Relaxed structures from a DFT study of Cl substituting for Al at the coincidence interface of RuAl(110) with N-terminated TiN(111)

They can include metastable forms and reference structures, such as a clean host or a free molecule. Learned potentials proposed many of the starting structures, and made any amorphous part.

A slab (Al78N84Ru78Ti63), relaxed in r2SCAN with the first 68 atoms held:
303
Lattice="-2.9827 8.4365 0 -17.8964 -4.2182 0 0 0 32.23" pbc="T T F"
Ti -1.321 0.802 12.336
Ti -6.276 -0.769 12.412
Ti -9.238 -0.168 12.442
Ti -15.205 1.019 12.412
Ti -4.257 1.421 12.355
Ti -18.213 1.636 12.414
Ti -8.235 4.855 12.425
Ti -11.225 5.445 12.398
Ti -3.301 6.458 12.401
Ti -11.24 -2.417 12.469
Ti -17.233 -1.185 12.519
Ti -12.188 0.432 12.473
Ti -7.21 2.055 12.483
Ti -10.185 2.658 12.524
Ti -13.209 3.204 12.53
Ti -16.2 3.789 12.487
Ti -5.223 4.242 12.515
Ti -19.212 4.401 12.464
Ti -6.272 7.06 12.455
Ti -14.247 -1.791 12.582
Ti -2.273 3.633 12.556
N -3.921 3.05 13.396
N -17.866 3.3 13.392
N -6.909 3.782 13.394
N -1.998 5.39 13.387
N -2.969 8.17 13.4
N -2.942 0.342 13.499
N -0.981 2.365 13.473
N -14.887 2.618 13.476
N -9.933 4.431 13.505
N -4.916 5.973 13.455
N -12.853 -2.908 13.636
N -15.898 -2.361 13.563
N -10.828 -0.698 13.597
N -16.986 0.495 13.564
N -5.899 0.877 13.577
N -8.864 1.602 13.601
N -11.845 2.06 13.577
N -12.892 4.904 13.593
N -7.933 -1.406 13.687
N -13.88 -0.031 13.684
N -7.905 6.545 13.69
Ru -12.301 -0.96 15.003
Ru -15.267 -0.964 15.062
Ru -9.402 -0.799 15.101
Ru -6.415 -0.804 15.058
Al -1.974 1.276 15.077
Ru -9.4 3.31 15.141
Ru -12.399 3.364 15.148
Al -10.833 5.459 15.139
Al -16.813 -3.007 15.232
Ru -18.279 -0.886 15.155
Al -13.861 1.266 15.199
Al -10.934 1.277 15.225
Ru -6.46 3.392 15.242
Ru -6.472 7.604 15.171
Al -13.825 -3.034 15.338
Al -16.813 1.253 15.299
Al -7.927 1.266 15.298
Al -4.974 1.277 15.258
Ru -18.278 3.332 15.291
Ru -3.528 3.348 15.3
Ru -15.349 3.351 15.258
Al -13.794 5.417 15.286
Al -1.943 5.439 15.27
Al -7.901 5.463 15.307
Al -4.966 5.511 15.307
Ru -3.383 7.598 15.253
Ti -4.606 7.647 5.765
N -2.948 0.325 6.388
N -4.927 5.958 6.384
N -2.953 8.15 6.386
N -7.923 -1.29 6.545
N -16.872 0.513 6.544
N -5.915 0.921 6.529
N -0.957 2.528 6.516
N -3.91 3.151 6.533
N -17.883 3.323 6.541
N -6.911 3.763 6.535
N -9.912 4.332 6.545
N -1.949 5.337 6.521
N -7.919 6.545 6.52
N -12.906 -2.903 6.56
N -15.904 -2.305 6.551
N -10.908 -0.688 6.559
N -13.894 -0.094 6.562
N -8.909 1.527 6.554
N -11.899 2.116 6.564
N -14.884 2.721 6.56
N -12.901 4.931 6.558
Ti -14.56 -3.409 7.315
Ti -17.561 -2.825 7.28
Ti -9.581 -1.803 7.304
Ti -12.56 -1.202 7.318
Ti -15.547 -0.604 7.314
Ti -4.59 -0.196 7.258
Ti -18.513 0.013 7.312
Ti -7.582 0.412 7.301
Ti -10.563 1.01 7.322
Ti -13.554 1.606 7.319
Ti -2.596 2.003 7.268
Ti -16.541 2.218 7.302
Ti -5.585 2.635 7.286
Ti -19.543 2.821 7.262
Ti -8.574 3.231 7.302
Ti -11.571 3.818 7.311
Ti -14.557 4.423 7.317
Ti -3.607 4.866 7.28
Ti -6.574 5.468 7.271
Ti -9.588 6.03 7.297
N -14.219 -1.793 8.85
N -17.195 -1.176 8.825
N -6.275 -0.767 8.811
N -9.253 -0.165 8.838
N -1.284 0.888 8.843
N -15.205 1.017 8.848
N -4.259 1.426 8.773
N -18.179 1.622 8.821
N -7.251 2.042 8.821
N -10.239 2.636 8.847
N -2.268 3.649 8.804
N -16.204 3.841 8.838
N -5.262 4.272 8.767
N -19.214 4.437 8.788
N -8.263 4.844 8.815
N -11.238 5.446 8.83
N -3.222 6.405 8.848
N -6.335 7.036 8.847
N -11.239 -2.387 8.851
N -12.233 0.419 8.855
N -13.217 3.235 8.852
Ti -2.927 0.276 9.821
Ti -2.964 8.113 9.828
Ti -16.834 0.493 9.948
Ti -5.955 0.898 9.936
Ti -0.969 2.519 9.933
Ti -3.943 3.109 9.949
Ti -17.843 3.289 9.945
Ti -9.911 4.325 9.948
Ti -1.96 5.316 9.94
Ti -4.977 5.95 9.879
Ti -7.959 6.53 9.948
Ti -12.886 -2.909 9.995
Ti -15.871 -2.312 9.986
Ti -7.938 -1.307 9.967
Ti -10.87 -0.714 9.984
Ti -13.839 -0.128 9.981
Ti -8.909 1.516 9.996
Ti -11.895 2.107 9.994
Ti -14.868 2.704 9.971
Ti -6.922 3.724 9.958
Ti -12.897 4.934 9.969
N -17.52 -2.856 11.136
N -2.62 1.967 11.123
N -19.529 2.791 11.122
N -3.614 4.769 11.139
N -6.592 5.404 11.149
N -4.628 7.592 11.096
N -9.577 -1.838 11.205
N -12.561 -1.254 11.247
N -15.539 -0.677 11.231
N -4.618 -0.25 11.161
N -18.51 -0.064 11.19
N -7.581 0.373 11.208
N -10.566 0.978 11.224
N -13.55 1.544 11.209
N -16.537 2.163 11.173
N -5.597 2.586 11.152
N -8.588 3.196 11.187
N -11.569 3.767 11.203
N -14.532 4.357 11.215
N -17.514 4.992 11.192
N -9.578 6.003 11.17
Ru -12.37 1.202 17.228
Ru -0.471 1.227 17.234
Ru -9.419 5.466 17.227
Ru -15.367 -2.992 17.287
Al -16.83 -0.888 17.311
Al -13.864 -0.892 17.309
Al -10.889 -0.876 17.329
Al -7.874 -0.869 17.345
Al -4.926 -0.863 17.34
Ru -18.328 1.23 17.276
Ru -15.32 1.2 17.251
Ru -9.407 1.204 17.278
Ru -6.418 1.232 17.292
Ru -3.415 1.259 17.25
Al -13.822 3.342 17.314
Al -10.877 3.336 17.274
Al -7.936 3.34 17.343
Al -1.893 3.35 17.334
Ru -3.436 5.449 17.285
Ru -15.323 5.47 17.3
Ru -12.342 5.484 17.254
Ru -6.437 5.462 17.318
Al -4.968 7.564 17.326
Al -19.857 3.337 17.373
Al -16.819 3.339 17.385
Al -4.947 3.353 17.415
Al -16.867 -2.989 19.392
Al -13.862 -2.99 19.412
Ru -18.332 -0.877 19.416
Ru -15.354 -0.88 19.404
Ru -12.373 -0.878 19.414
Ru -9.391 -0.877 19.427
Ru -6.407 -0.872 19.426
Al -16.835 1.235 19.396
Al -13.853 1.231 19.395
Al -10.891 1.229 19.4
Al -7.911 1.231 19.417
Al -4.907 1.24 19.405
Al -1.936 1.236 19.39
Ru -18.34 3.346 19.435
Ru -15.335 3.342 19.417
Ru -12.359 3.339 19.387
Ru -9.407 3.339 19.404
Ru -6.431 3.337 19.446
Ru -3.414 3.341 19.438
Al -13.84 5.449 19.413
Al -4.924 5.448 19.418
Al -10.877 5.453 19.404
Al -7.927 5.451 19.407
Al -1.934 5.456 19.41
Ru -6.414 7.565 19.427
Ru -3.444 7.564 19.426
Ru -15.36 -2.987 21.525
Al -16.843 -0.877 21.523
Al -13.866 -0.88 21.521
Al -10.883 -0.879 21.526
Al -7.901 -0.875 21.53
Al -4.919 -0.872 21.534
Ru -18.333 1.233 21.525
Ru -15.351 1.231 21.522
Ru -12.373 1.229 21.525
Ru -9.397 1.23 21.531
Ru -6.41 1.234 21.534
Ru -3.423 1.238 21.531
Ru -0.445 1.234 21.526
Al -19.836 3.34 21.524
Al -16.839 3.341 21.518
Al -13.851 3.339 21.513
Al -10.887 3.341 21.518
Al -7.918 3.342 21.531
Al -4.919 3.343 21.529
Al -1.927 3.346 21.53
Ru -15.351 5.45 21.528
Ru -12.369 5.45 21.531
Ru -9.395 5.453 21.534
Ru -6.417 5.451 21.532
Ru -3.429 5.451 21.532
Al -4.922 7.561 21.533
Al -16.848 -2.986 23.63
Al -13.865 -2.987 23.627
Ru -18.336 -0.877 23.621
Ru -15.355 -0.879 23.619
Ru -12.375 -0.879 23.621
Ru -9.393 -0.877 23.625
Ru -6.41 -0.874 23.628
Al -16.843 1.232 23.628
Al -13.863 1.231 23.63
Al -10.886 1.231 23.635
Al -7.904 1.233 23.635
Al -4.917 1.234 23.636
Al -1.933 1.234 23.636
Ru -18.336 3.341 23.617
Ru -15.352 3.341 23.615
Ru -12.373 3.341 23.619
Ru -9.397 3.341 23.624
Ru -6.413 3.342 23.624
Ru -3.426 3.343 23.624
Al -13.863 5.45 23.633
Al -10.883 5.451 23.639
Al -7.904 5.452 23.639
Al -4.921 5.452 23.634
Al -1.932 5.45 23.629
Ru -6.41 7.563 23.627
Ru -3.425 7.56 23.622
Ru -15.356 -2.987 25.722
Al -16.845 -0.875 25.707
Al -13.867 -0.876 25.706
Al -10.886 -0.877 25.71
Al -7.902 -0.876 25.712
Al -4.918 -0.879 25.713
Ru -18.336 1.234 25.722
Ru -15.355 1.236 25.723
Ru -12.376 1.232 25.728
Ru -9.394 1.231 25.73
Ru -6.408 1.233 25.728
Ru -3.425 1.232 25.729
Ru -0.441 1.232 25.727
Al -19.829 3.341 25.705
Al -16.846 3.342 25.702
Al -13.865 3.344 25.705
Al -10.887 3.341 25.709
Al -7.903 3.34 25.71
Al -4.917 3.342 25.709
Al -1.931 3.342 25.708
Ru -9.395 5.449 25.733
Ru -6.409 5.447 25.73
Ru -3.424 5.45 25.724
Ru -15.359 5.45 25.724
Ru -12.376 5.452 25.73
Al -4.916 7.558 25.71
